Relaxed surfaces of AgKMo6S6 (P-6)

Miller indices refer to the conventional cell with roughly a = 8.8 Å, c = 4.4 Å. A slab's termination, or an adsorbate's site, needn't be the most stable one. Unless it was free, the lattice is the bulk crystal's, which may come from another functional.

A (10-10) slab (2 Ag, 2 K, 12 Mo and 12 S atoms), relaxed in r2SCAN with the first 12 atoms held:
28
Lattice="4.4167 0 0 0 8.8039 0 0 0 28.6639" pbc="T T F"
S 0 1.581 11.133
Mo 2.208 5.418 11.664
Mo 0 3.912 11.97
S 0 6.338 12.666
Ag 0 0 13.068
S 2.208 3.51 13.259
S 0 0.885 15.404
K 0 4.402 15.609
S 2.208 6.883 16.012
Mo 2.208 0.477 16.702
Mo 0 7.799 17.005
S 2.208 2.813 17.557
S 0 5.337 7.805
K 0 0.007 8.212
S 2.208 2.474 8.372
Mo 2.208 4.89 9.068
Mo 0 3.412 9.371
S 2.208 7.222 9.934
Mo 0 5.887 10.224
Mo 2.208 2.912 10.831
Mo 0 1.469 17.887
Mo 2.208 7.313 18.459
S 0 6.04 18.718
Mo 2.208 0.983 19.324
Ag 0 3.909 19.591
Mo 0 8.288 19.629
S 0 1.759 20.518
S 2.208 7.861 20.861

A (11-20) slab (3 Ag, 3 K, 18 Mo and 18 S atoms), relaxed in r2SCAN with the first 18 atoms held:
42
Lattice="4.4167 0 0 0 15.2488 0 0 0 29.998" pbc="T T F"
S 2.208 7.03 12.182
S 2.208 13.11 12.514
S 0 9.764 13.059
S 0 0.606 13.414
Mo 0 7.327 13.5
Mo 2.208 8.762 13.979
S 0 4.878 14.11
Mo 2.208 6.175 14.518
Ag 0 2.541 14.995
K 0 12.707 14.995
Mo 0 9.068 15.485
S 2.208 10.358 15.887
Mo 0 6.478 16
Mo 2.208 7.936 16.488
S 2.208 14.655 16.584
S 2.208 5.485 16.916
S 0 2.14 17.461
S 0 8.231 17.816
S 2.208 14.955 7.779
S 0 2.39 8.799
Mo 0 15.174 9.061
S 0 12.709 9.377
Mo 2.208 1.327 9.634
Mo 2.208 13.967 10.029
K 0 4.985 10.671
Mo 0 1.542 11.136
Ag 0 11.275 11.279
Mo 0 14.193 11.523
S 2.208 2.822 11.649
Mo 2.208 0.361 12.101
Mo 0 15.019 17.969
Ag 0 10.509 18.25
Mo 2.208 1.225 18.387
S 0 12.718 18.752
Mo 2.208 13.948 19.067
K 0 5.02 19.312
Mo 0 1.595 19.898
S 2.208 2.937 20.213
Mo 0 14.322 20.586
Mo 2.208 0.538 20.966
S 2.208 13.374 21.47
S 0 0.883 22.239

A (12-30) slab (4 Ag, 4 K, 24 Mo and 24 S atoms), relaxed in r2SCAN with the first 24 atoms held:
56
Lattice="4.4167 0 0 0 23.293 0 0 0 29.5109" pbc="T T F"
K 0 6.655 12.351
S 2.208 14.9 12.721
S 0 22.093 12.961
Mo 2.208 0.151 13.117
S 0 17.766 13.086
Mo 0 3.174 13.52
S 2.208 8.868 13.544
S 2.208 4.516 13.671
S 0 11.718 13.888
Ag 0 19.965 14.272
Mo 0 0.728 14.515
Mo 2.208 2.252 14.719
Mo 0 9.408 14.782
Mo 2.208 10.908 14.98
K 0 14.974 15.233
S 2.208 23.219 15.602
S 0 7.119 15.843
S 0 2.792 15.967
Mo 2.208 8.47 15.999
Mo 0 11.493 16.402
S 2.208 17.187 16.425
S 2.208 12.835 16.553
S 0 20.037 16.77
Ag 0 4.991 17.154
S 2.208 15.813 7.723
S 0 18.645 8.22
Mo 0 16.273 8.943
Mo 2.208 17.756 9.24
K 0 21.587 9.619
S 0 13.912 9.719
Mo 2.208 15.27 10.121
S 2.208 0.55 10.655
Mo 0 18.253 10.673
S 2.208 19.6 10.933
S 0 3.441 11.056
Mo 0 15.774 11.546
Mo 2.208 17.275 11.843
Mo 0 1.102 11.904
Ag 0 12.853 11.851
Mo 2.208 2.598 12.099
Mo 0 9.028 17.398
Mo 2.208 10.545 17.609
Mo 0 17.774 17.7
Mo 2.208 19.278 17.858
K 0 23.171 17.98
S 2.208 8.209 18.442
Ag 0 13.292 18.821
S 0 15.603 18.856
S 0 10.933 18.952
Mo 2.208 16.902 18.96
Mo 0 19.9 19.274
S 2.208 21.276 19.361
Mo 0 17.525 20.381
Mo 2.208 19.04 20.509
S 2.208 16.753 21.426
S 0 19.594 21.705

A (21-30) slab (4 Ag, 4 K, 24 Mo and 24 S atoms), relaxed in r2SCAN with the first 26 atoms held:
56
Lattice="4.4167 0 0 0 23.293 0 0 0 29.9647" pbc="T T F"
S 0 10.781 12.148
S 2.208 19.166 12.137
Ag 0 8.319 12.576
Mo 2.208 11.977 12.794
Mo 2.208 14.619 12.753
S 2.208 4.94 13.544
S 0 21.692 13.539
Mo 0 11.995 14.307
Mo 0 14.635 14.29
K 0 18.302 14.497
Mo 0 4.982 14.894
S 0 7.458 14.922
S 2.208 15.826 14.929
S 0 2.462 15.03
S 2.208 10.847 15.019
Mo 2.208 13.334 15.062
Ag 0 0 15.458
Mo 2.208 6.3 15.635
Mo 2.208 3.659 15.676
S 0 13.373 16.421
S 2.208 19.914 16.425
Mo 0 3.676 17.188
Mo 0 6.316 17.172
K 0 9.983 17.379
S 2.208 7.507 17.811
S 0 22.433 17.803
S 2.208 21.833 7.832
S 0 19.329 9.017
Mo 0 21.814 9.134
S 0 0.994 9.33
Mo 2.208 20.452 9.865
Mo 2.208 23.088 9.953
Ag 0 17.542 10.607
S 2.208 13.26 10.687
Mo 0 20.399 11.374
Mo 0 23.025 11.469
K 0 3.2 11.731
Mo 0 13.276 11.978
S 0 15.709 12.064
S 2.208 0.893 12.204
Mo 2.208 21.689 12.2
Ag 0 15.568 17.196
S 2.208 2.524 17.893
Mo 2.208 5.006 17.949
Mo 0 20.011 17.861
S 0 17.603 18.204
Mo 2.208 21.366 18.534
Mo 2.208 18.759 18.736
S 0 5.014 19.283
K 0 1.714 20.135
Mo 0 21.455 20.086
Mo 0 18.848 20.297
S 2.208 22.71 20.643
Mo 2.208 20.219 20.94
S 2.208 17.752 20.995
S 0 20.322 22.259
